Relaxed structures from a DFT study of Ta substituting for Rh at the Σ5 (310)[001] symmetric tilt grain boundary in CsCl-type RhAl

They can include metastable forms and reference structures, such as a clean host or a free molecule. Learned potentials proposed many of the starting structures, and made any amorphous part.

A slab (Al78Rh77Ta), relaxed in r2SCAN with the first 24 atoms held:
156
Lattice="8.9356 0 0 0 9.419 0 0 0 38.47" pbc="T T F"
Al 1.491 3.22 15.878
Al 4.47 3.22 15.878
Al 7.448 3.22 15.878
Rh 0.002 1.298 16.538
Rh 2.98 1.298 16.538
Rh 5.959 1.298 16.538
Al 1.491 6.065 16.52
Al 4.47 6.065 16.52
Al 7.448 6.065 16.52
Rh 0.002 4.334 17.822
Rh 2.98 4.334 17.822
Rh 5.959 4.334 17.822
Al 1.491 8.882 17.813
Al 4.47 8.882 17.813
Al 7.448 8.882 17.813
Rh 0.002 1.294 19.109
Rh 2.98 1.294 19.109
Rh 5.959 1.294 19.109
Al 1.491 6.041 19.126
Al 4.47 6.041 19.126
Al 7.448 6.041 19.126
Al 1.491 3.213 19.758
Al 4.47 3.213 19.758
Al 7.448 3.213 19.758
Al 1.492 3.184 6.508
Al 4.47 3.184 6.508
Al 7.449 3.184 6.508
Rh 0.002 1.374 7.343
Rh 2.981 1.374 7.343
Rh 5.959 1.374 7.343
Al 1.491 8.889 8.114
Al 4.47 8.889 8.114
Al 7.448 8.889 8.114
Rh 0.003 4.237 8.2
Rh 2.981 4.237 8.2
Rh 5.96 4.237 8.2
Al 1.491 2.374 9.123
Al 4.47 2.374 9.122
Al 7.448 2.374 9.123
Rh 0.001 7.11 9.135
Rh 2.979 7.11 9.135
Rh 5.958 7.11 9.135
Al 1.491 5.227 9.983
Al 4.47 5.227 9.983
Al 7.448 5.227 9.983
Rh 0.002 0.483 10.09
Rh 2.98 0.483 10.09
Rh 5.959 0.483 10.09
Al 1.491 7.981 10.947
Al 4.469 7.981 10.947
Al 7.448 7.981 10.947
Rh 0.002 3.311 11.011
Rh 2.981 3.311 11.011
Rh 5.959 3.311 11.011
Al 1.491 1.413 11.94
Al 4.469 1.413 11.94
Al 7.448 1.413 11.94
Rh 0.002 6.096 11.978
Rh 2.98 6.096 11.978
Rh 5.959 6.096 11.978
Al 1.491 4.203 12.873
Al 4.47 4.203 12.873
Al 7.448 4.203 12.873
Rh 0.002 8.922 12.862
Rh 2.98 8.922 12.862
Rh 5.959 8.922 12.862
Rh 0.002 2.344 13.82
Rh 2.98 2.344 13.82
Rh 5.959 2.344 13.82
Al 1.491 7.047 13.834
Al 4.469 7.048 13.834
Al 7.448 7.048 13.834
Al 1.491 0.436 14.751
Al 4.469 0.436 14.751
Al 7.448 0.436 14.751
Rh 0.002 5.09 14.783
Rh 2.98 5.09 14.783
Rh 5.959 5.09 14.783
Rh 0.002 7.951 15.737
Rh 2.98 7.951 15.736
Rh 5.959 7.951 15.736
Rh 0.001 7.935 19.902
Rh 2.979 7.935 19.902
Rh 5.959 7.935 19.903
Al 1.49 0.422 20.874
Al 4.469 0.421 20.873
Al 7.449 0.422 20.874
Rh 0.002 5.078 20.885
Rh 2.98 5.08 20.887
Rh 5.959 5.08 20.887
Rh 0.002 2.322 21.842
Rh 2.979 2.322 21.837
Rh 5.959 2.322 21.837
Al 1.49 7.029 21.794
Al 4.47 7.03 21.794
Al 7.449 7.029 21.794
Al 1.491 4.175 22.771
Al 4.47 4.175 22.77
Al 7.448 4.175 22.771
Rh 0.002 8.909 22.784
Rh 2.979 8.911 22.78
Rh 5.961 8.911 22.781
Al 1.491 1.39 23.695
Al 4.47 1.389 23.69
Al 7.448 1.39 23.695
Rh 0.002 6.086 23.7
Rh 2.98 6.089 23.699
Rh 5.96 6.09 23.699
Al 4.47 7.987 24.643
Rh 0.002 3.265 24.671
Rh 2.979 3.261 24.657
Rh 5.96 3.261 24.656
Al 1.487 7.978 24.655
Al 7.453 7.978 24.655
Rh 0.002 0.461 25.605
Rh 2.98 0.456 25.601
Rh 5.96 0.456 25.602
Al 1.492 5.159 25.591
Al 4.47 5.161 25.585
Al 7.448 5.159 25.591
Rh 2.991 7.062 26.518
Rh 5.949 7.063 26.518
Al 1.485 2.326 26.584
Al 4.47 2.314 26.556
Al 7.455 2.326 26.583
Rh 0.003 7.061 26.556
Rh 2.999 4.197 27.434
Rh 5.941 4.197 27.433
Rh 0.002 4.206 27.467
Al 1.483 8.983 27.497
Al 4.47 8.959 27.528
Al 7.457 8.983 27.497
Al 1.573 6.053 28.345
Al 7.367 6.053 28.345
Al 4.47 6.147 28.438
Rh 2.991 1.459 28.507
Rh 5.95 1.46 28.507
Rh 0.003 1.444 28.571
Rh 2.904 8.038 29.308
Rh 6.037 8.038 29.308
Al 1.501 3.374 29.439
Al 7.439 3.374 29.438
Al 4.47 3.341 29.491
Ta 0.003 7.922 29.686
Rh 2.977 5.224 30.207
Rh 5.963 5.223 30.207
Rh 0.002 5.388 30.212
Al 4.471 0.397 30.351
Al 1.622 0.648 30.465
Al 7.318 0.648 30.465
Al 4.47 6.987 31.245
Al 1.699 6.769 31.631
Al 7.242 6.768 31.632
Rh 0.003 8.715 31.895
Rh 2.995 8.804 32.042
Rh 5.947 8.803 32.042

A slab (Al78Rh77Ta), relaxed in r2SCAN with the first 24 atoms held:
156
Lattice="8.9356 0 0 0 9.419 0 0 0 38.47" pbc="T T F"
Al 1.491 3.22 15.878
Al 4.47 3.22 15.878
Al 7.448 3.22 15.878
Rh 0.002 1.298 16.538
Rh 2.98 1.298 16.538
Rh 5.959 1.298 16.538
Al 1.491 6.065 16.52
Al 4.47 6.065 16.52
Al 7.448 6.065 16.52
Rh 0.002 4.334 17.822
Rh 2.98 4.334 17.822
Rh 5.959 4.334 17.822
Al 1.491 8.882 17.813
Al 4.47 8.882 17.813
Al 7.448 8.882 17.813
Rh 0.002 1.294 19.109
Rh 2.98 1.294 19.109
Rh 5.959 1.294 19.109
Al 1.491 6.041 19.126
Al 4.47 6.041 19.126
Al 7.448 6.041 19.126
Al 1.491 3.213 19.758
Al 4.47 3.213 19.758
Al 7.448 3.213 19.758
Al 7.431 3.05 6.356
Al 1.508 3.051 6.358
Al 4.47 3.179 6.527
Rh 0.002 1.355 7.345
Rh 2.99 1.355 7.346
Rh 5.949 1.355 7.345
Ta -0.001 4.687 7.97
Al 1.478 8.853 8.091
Al 4.469 8.854 8.095
Al 7.462 8.854 8.092
Rh 2.848 4.223 8.166
Rh 6.093 4.222 8.167
Al 1.475 2.357 9.097
Al 4.47 2.374 9.108
Al 7.464 2.356 9.097
Rh 0.003 6.984 9.092
Rh 2.967 7.091 9.123
Rh 5.973 7.09 9.123
Al 4.47 5.199 9.912
Rh 0.002 0.46 10.092
Rh 2.978 0.467 10.08
Rh 5.96 0.466 10.079
Al 1.563 5.222 10.127
Al 7.376 5.223 10.129
Rh 0.002 3.332 10.948
Al 4.47 7.968 10.936
Al 7.438 7.981 10.949
Rh 2.995 3.294 10.995
Rh 5.945 3.294 10.995
Al 1.502 7.981 10.95
Al 1.487 1.409 11.929
Al 4.47 1.391 11.936
Al 7.451 1.409 11.929
Rh 0.002 6.118 11.99
Rh 3 6.093 12.001
Rh 5.939 6.093 12.002
Al 1.491 4.195 12.873
Al 4.47 4.189 12.877
Al 7.448 4.195 12.873
Rh 0.002 8.924 12.863
Rh 2.982 8.918 12.863
Rh 5.956 8.918 12.863
Rh 0.001 2.345 13.798
Rh 2.979 2.338 13.811
Rh 5.96 2.338 13.811
Al 1.495 7.05 13.844
Al 7.445 7.05 13.844
Al 4.47 7.055 13.859
Al 1.49 0.437 14.751
Al 4.469 0.437 14.754
Al 7.449 0.437 14.751
Rh 0.002 5.09 14.778
Rh 2.98 5.086 14.787
Rh 5.959 5.087 14.787
Rh 0.002 7.951 15.737
Rh 2.979 7.952 15.742
Rh 5.961 7.953 15.742
Rh 0.001 7.934 19.903
Rh 2.98 7.934 19.903
Rh 5.958 7.934 19.903
Al 1.491 0.421 20.873
Al 4.469 0.422 20.873
Al 7.448 0.421 20.873
Rh 0.001 5.079 20.886
Rh 2.98 5.079 20.886
Rh 5.959 5.079 20.886
Rh 0.002 2.323 21.837
Rh 2.98 2.323 21.837
Rh 5.959 2.323 21.837
Al 1.491 7.028 21.794
Al 4.47 7.028 21.794
Al 7.448 7.028 21.794
Al 1.491 4.175 22.771
Al 4.47 4.175 22.771
Al 7.448 4.175 22.771
Rh 0.002 8.91 22.78
Rh 2.981 8.91 22.781
Rh 5.959 8.91 22.78
Al 1.491 1.391 23.689
Al 4.47 1.391 23.69
Al 7.448 1.391 23.689
Rh 0.002 6.085 23.697
Rh 2.981 6.085 23.697
Rh 5.96 6.085 23.697
Al 1.492 7.977 24.648
Al 4.47 7.977 24.648
Al 7.449 7.977 24.648
Rh 0.003 3.262 24.661
Rh 2.981 3.262 24.661
Rh 5.96 3.262 24.661
Rh 0.002 0.46 25.595
Rh 2.981 0.46 25.595
Rh 5.959 0.46 25.595
Al 1.492 5.153 25.597
Al 4.47 5.153 25.597
Al 7.449 5.153 25.597
Rh 0.002 7.049 26.517
Rh 2.981 7.049 26.517
Rh 5.959 7.049 26.517
Al 1.492 2.33 26.575
Al 4.47 2.33 26.575
Al 7.449 2.33 26.575
Rh 0.002 4.204 27.45
Rh 2.981 4.204 27.45
Rh 5.96 4.204 27.45
Al 1.492 8.969 27.48
Al 4.47 8.969 27.48
Al 7.449 8.969 27.48
Al 1.491 6.104 28.409
Al 4.47 6.104 28.409
Al 7.448 6.104 28.409
Rh 0.003 1.448 28.511
Rh 2.982 1.448 28.511
Rh 5.96 1.449 28.511
Rh 0.003 8.019 29.273
Rh 2.981 8.019 29.273
Rh 5.96 8.019 29.273
Al 1.492 3.328 29.482
Al 4.47 3.329 29.482
Al 7.449 3.328 29.482
Rh 0.002 5.222 30.191
Rh 2.98 5.222 30.191
Rh 5.959 5.222 30.191
Al 1.492 0.412 30.342
Al 4.471 0.412 30.342
Al 7.449 0.412 30.342
Al 1.492 6.961 31.216
Al 4.47 6.961 31.216
Al 7.449 6.961 31.216
Rh 0.003 8.767 31.98
Rh 2.981 8.766 31.98
Rh 5.96 8.767 31.98

A slab (Al78Rh77Ta), relaxed in r2SCAN with the first 24 atoms held:
156
Lattice="8.9356 0 0 0 9.419 0 0 0 38.47" pbc="T T F"
Al 1.491 3.22 15.878
Al 4.47 3.22 15.878
Al 7.448 3.22 15.878
Rh 0.002 1.298 16.538
Rh 2.98 1.298 16.538
Rh 5.959 1.298 16.538
Al 1.491 6.065 16.52
Al 4.47 6.065 16.52
Al 7.448 6.065 16.52
Rh 0.002 4.334 17.822
Rh 2.98 4.334 17.822
Rh 5.959 4.334 17.822
Al 1.491 8.882 17.813
Al 4.47 8.882 17.813
Al 7.448 8.882 17.813
Rh 0.002 1.294 19.109
Rh 2.98 1.294 19.109
Rh 5.959 1.294 19.109
Al 1.491 6.041 19.126
Al 4.47 6.041 19.126
Al 7.448 6.041 19.126
Al 1.491 3.213 19.758
Al 4.47 3.213 19.758
Al 7.448 3.213 19.758
Al 7.448 3.155 6.389
Al 1.545 3.195 6.466
Al 4.417 3.196 6.466
Rh 2.981 1.373 7.319
Rh 0.019 1.463 7.322
Rh 5.942 1.463 7.321
Ta 7.449 6.139 7.287
Rh 5.97 4.327 8.11
Rh 8.927 4.327 8.109
Al 1.497 8.905 8.059
Al 4.464 8.905 8.059
Al 7.449 9.016 8.053
Rh 2.98 4.245 8.193
Rh 5.982 7.1 9.045
Rh 8.915 7.099 9.046
Al 1.53 2.347 9.121
Al 4.431 2.347 9.121
Al 7.448 2.371 9.102
Rh 2.981 7.128 9.129
Al 1.507 5.231 9.994
Al 4.454 5.231 9.994
Rh 0.006 0.452 10.056
Rh 2.98 0.476 10.082
Rh 5.954 0.452 10.055
Al 7.448 5.187 10.086
Rh 0.009 3.301 10.964
Rh 2.981 3.31 11.005
Rh 5.952 3.301 10.964
Al 1.523 7.99 10.976
Al 4.438 7.99 10.976
Al 7.448 7.988 10.963
Al 1.493 1.406 11.94
Al 4.468 1.405 11.939
Al 7.448 1.403 11.925
Rh 0.011 6.105 11.952
Rh 2.981 6.09 11.982
Rh 5.951 6.105 11.952
Al 1.49 4.196 12.877
Al 4.471 4.196 12.877
Al 7.448 4.195 12.871
Rh 0.002 8.922 12.852
Rh 2.98 8.924 12.874
Rh 5.958 8.921 12.852
Rh 2.98 2.338 13.813
Rh 5.961 2.337 13.801
Rh 8.935 2.338 13.801
Al 1.492 7.045 13.846
Al 4.469 7.045 13.846
Al 7.448 7.045 13.837
Al 1.488 0.436 14.759
Al 4.472 0.436 14.76
Al 7.448 0.435 14.755
Rh 0 5.09 14.769
Rh 2.981 5.088 14.781
Rh 5.96 5.09 14.77
Rh 0.001 7.949 15.731
Rh 2.981 7.949 15.741
Rh 5.96 7.949 15.731
Rh 0.001 7.935 19.903
Rh 2.979 7.934 19.901
Rh 5.959 7.935 19.903
Al 1.491 0.421 20.875
Al 4.47 0.421 20.875
Al 7.448 0.421 20.875
Rh 0.001 5.082 20.89
Rh 2.98 5.08 20.886
Rh 5.959 5.08 20.887
Rh 0.002 2.321 21.831
Rh 2.98 2.324 21.838
Rh 5.958 2.324 21.839
Al 1.49 7.03 21.796
Al 4.47 7.03 21.795
Al 7.449 7.03 21.797
Al 1.491 4.174 22.771
Al 4.47 4.176 22.772
Al 7.449 4.175 22.771
Rh 0.002 8.912 22.788
Rh 2.98 8.909 22.781
Rh 5.96 8.909 22.782
Al 1.491 1.391 23.69
Al 4.47 1.391 23.691
Al 7.449 1.391 23.69
Rh 0.002 6.087 23.703
Rh 2.98 6.087 23.696
Rh 5.96 6.087 23.697
Rh 0.002 3.255 24.652
Rh 2.981 3.265 24.663
Rh 5.96 3.265 24.663
Al 1.489 7.977 24.656
Al 4.47 7.976 24.655
Al 7.451 7.977 24.657
Rh 0.002 0.462 25.617
Rh 2.978 0.461 25.592
Rh 5.961 0.461 25.592
Al 1.49 5.157 25.594
Al 4.47 5.162 25.59
Al 7.45 5.157 25.594
Rh 0.002 7.047 26.533
Rh 2.974 7.05 26.52
Rh 5.966 7.05 26.52
Al 1.49 2.332 26.578
Al 4.47 2.332 26.576
Al 7.45 2.333 26.578
Rh 2.982 4.212 27.446
Rh 5.957 4.212 27.446
Rh 0.002 4.227 27.455
Al 1.49 8.979 27.486
Al 4.47 8.969 27.473
Al 7.45 8.979 27.486
Al 4.47 6.115 28.388
Rh 2.988 1.439 28.502
Rh 5.953 1.439 28.502
Al 1.451 6.071 28.465
Al 7.488 6.071 28.466
Rh 0.002 1.522 28.579
Rh 0.003 8.002 29.258
Rh 2.978 8.012 29.266
Rh 5.962 8.012 29.267
Al 1.526 3.387 29.424
Al 7.413 3.387 29.424
Al 4.47 3.295 29.508
Rh 3.002 5.219 30.173
Rh 5.937 5.219 30.174
Al 1.492 0.413 30.351
Al 4.47 0.4 30.357
Al 7.448 0.413 30.351
Al 1.517 6.933 31.136
Al 7.423 6.933 31.137
Al 4.469 6.954 31.239
Rh 0.002 8.659 31.965
Rh 2.966 8.746 31.981
Rh 5.974 8.745 31.98
